Relaxed surfaces of AgGaBeO3 (R3m)

Miller indices refer to the conventional cell with roughly a = 2.9 Å, c = 25.2 Å. A slab's termination, or an adsorbate's site, needn't be the most stable one. Unless it was free, the lattice is the bulk crystal's, which may come from another functional.

A (11-20) slab (8 Ag, 8 Be, 8 Ga and 24 O atoms), relaxed in r2SCAN:
48
Lattice="5.0151 0 0 1.6717 8.4025 0 0 0 24.5341" pbc="T T F"
O 5.198 2.302 6.936
Ag 0.095 0.18 7.181
O 3.188 4.319 7.165
Ga 1.688 3.266 7.272
O 1.7 6.52 7.586
Be 3.046 5.786 7.711
Ga 4.217 3.165 8.446
O 2.587 2.121 8.512
Ag 2.55 0.005 8.6
O 5.823 4.241 8.659
Be 5.809 5.894 8.778
O 4.144 6.276 8.788
O 5.045 2.098 9.979
Ga 1.691 3.1 10.093
O 3.335 4.126 10.065
Ag 1.703 8.377 10.081
Be 3.32 5.759 10.214
O 1.656 6.238 10.229
O 2.523 2.04 11.529
Ga 4.196 3.063 11.494
Ag 4.202 8.331 11.538
O 0.839 4.096 11.559
Be 5.848 5.737 11.575
O 4.173 6.197 11.566
O 5.031 2.04 13.006
Ga 1.689 3.063 13.04
O 3.347 4.096 12.975
Be 3.34 5.737 12.959
O 1.665 6.197 12.968
Ag 1.694 8.331 12.996
Be 5.827 5.759 14.32
O 4.164 6.238 14.305
Ga 4.199 3.1 14.441
O 0.828 4.126 14.469
Ag 4.211 8.377 14.453
O 2.538 2.098 14.555
O 1.637 6.276 15.747
Be 3.301 5.894 15.756
Ag 0.043 0.005 15.934
O 3.316 4.241 15.875
O 5.094 2.121 16.022
Ga 1.709 3.165 16.088
Be 5.554 5.786 16.823
O 4.207 6.52 16.948
Ga 4.195 3.266 17.262
Ag 2.602 0.18 17.353
O 5.695 4.319 17.369
O 2.691 2.302 17.598

A (10-11) slab (5 Ag, 5 Be, 5 Ga and 15 O atoms), relaxed in r2SCAN with the first 10 atoms held:
30
Lattice="2.8955 0 0 -1.4477 8.444 0 0 0 25.8394" pbc="T T F"
Be 1.448 6.208 10.993
O 1.448 4.589 11.154
O 0 2.611 12.19
Ag 0 0.513 12.399
O 1.448 6.839 12.61
Ga 1.448 3.716 12.921
Be 0 6.456 13.488
O 0 4.837 13.649
O 1.448 2.859 14.686
Ag 1.448 0.761 14.894
O 0 2.249 7.04
Ag 0 0.153 7.361
Ga 1.448 3.137 7.842
O 1.448 6.619 7.954
O 0 4.382 8.537
Be 0 6.108 8.524
O 1.448 2.389 9.667
Ag 1.448 0.256 9.876
Ga 0 3.521 10.331
O 0 6.602 10.271
O 0 7.062 15.086
Ga 0 3.953 15.392
Be 1.448 6.692 15.797
O 1.448 5.092 16.126
Ag 0 1.095 17.402
O 0 3.219 17.425
O 1.448 7.349 17.463
Ga 1.448 4.429 17.944
Be 0 6.83 17.964
O 0 5.459 18.654

A (01-12) slab (5 Ag, 5 Be, 5 Ga and 15 O atoms), relaxed in r2SCAN with the first 11 atoms held:
30
Lattice="2.8955 0 0 0 8.5672 0 0 0 27.0099" pbc="T T F"
O 0 5.518 11.703
O 1.448 3.3 12.115
Ag 0 7.604 12.119
Be 1.448 4.895 12.432
O 0 1.106 12.53
Ga 1.448 1.95 13.55
O 1.448 5.028 14.163
O 0 2.811 14.574
Ag 1.448 7.115 14.578
Be 0 4.406 14.891
O 1.448 0.616 14.99
Ag 0 0.364 7.427
O 0 2.51 7.429
Ga 1.448 3.009 8.536
O 1.448 6.103 9.489
O 0 3.871 9.596
Ag 1.448 8.118 9.668
O 1.448 1.647 9.984
Be 0 5.486 10.009
Ga 0 2.489 11.052
Ga 0 1.456 16.024
O 0 4.641 16.531
O 1.448 2.396 16.956
Be 1.448 4.068 17.193
Ag 0 6.721 17.157
O 0 0.234 17.698
Ga 1.448 1.311 18.562
O 1.448 4.212 18.827
Be 0 3.642 19.203
O 0 2.083 19.498

A (10-14) slab (10 Ag, 10 Be, 10 Ga and 30 O atoms), relaxed in r2SCAN with the first 22 atoms held:
60
Lattice="5.7909 0 0 0 9.0432 0 0 0 26.0494" pbc="T T F"
O 0 2.663 11.081
O 2.895 2.663 11.081
Ag 0 7.204 11.073
Ag 2.895 7.204 11.073
O 0 5.227 11.86
O 2.895 5.227 11.86
O 1.448 1.048 12.623
O 4.343 1.048 12.623
Be 1.448 5.101 12.809
Be 4.343 5.101 12.809
Ga 0 2.311 13.02
Ga 2.895 2.311 13.02
O 1.448 3.59 13.411
O 4.343 3.59 13.411
Ag 1.448 8.131 13.403
Ag 4.343 8.131 13.403
O 1.448 6.154 14.19
O 4.343 6.154 14.19
O 0 1.975 14.953
O 2.895 1.975 14.953
Be 0 6.028 15.139
Be 2.895 6.028 15.139
O 0 3.712 7.582
O 1.447 8.31 7.819
O 4.344 8.31 7.818
Ga 0 0.321 8.341
Ga 2.896 0.305 8.357
Be 1.125 3.311 8.456
Be 4.666 3.312 8.455
Ag 1.431 6.293 8.586
Ag 4.36 6.294 8.586
O 1.464 1.746 8.672
O 4.327 1.747 8.671
O 1.48 4.359 9.643
O 4.312 4.359 9.643
O 0 0.134 10.274
O 2.896 0.122 10.284
Be 2.895 4.209 10.528
Be 0 4.236 10.56
Ga 1.454 1.388 10.668
Ga 4.337 1.389 10.667
Ga 1.448 3.228 15.399
Ga 4.343 3.235 15.384
O 0.001 4.511 15.737
O 2.894 4.511 15.737
Ag 0 0.015 15.774
Ag 2.894 0.015 15.774
O 0.043 7.024 16.437
O 2.851 7.024 16.436
Be 1.448 6.704 17.113
O 4.343 3.053 17.442
O 1.448 3.063 17.469
Be 4.346 6.995 17.506
Ga 2.903 4.397 17.683
Ga 5.784 4.396 17.683
Ag 4.342 1.074 18.033
Ag 1.445 0.906 18.08
O 1.448 5.536 18.114
O 4.344 5.5 18.14
O 4.344 8.22 18.438
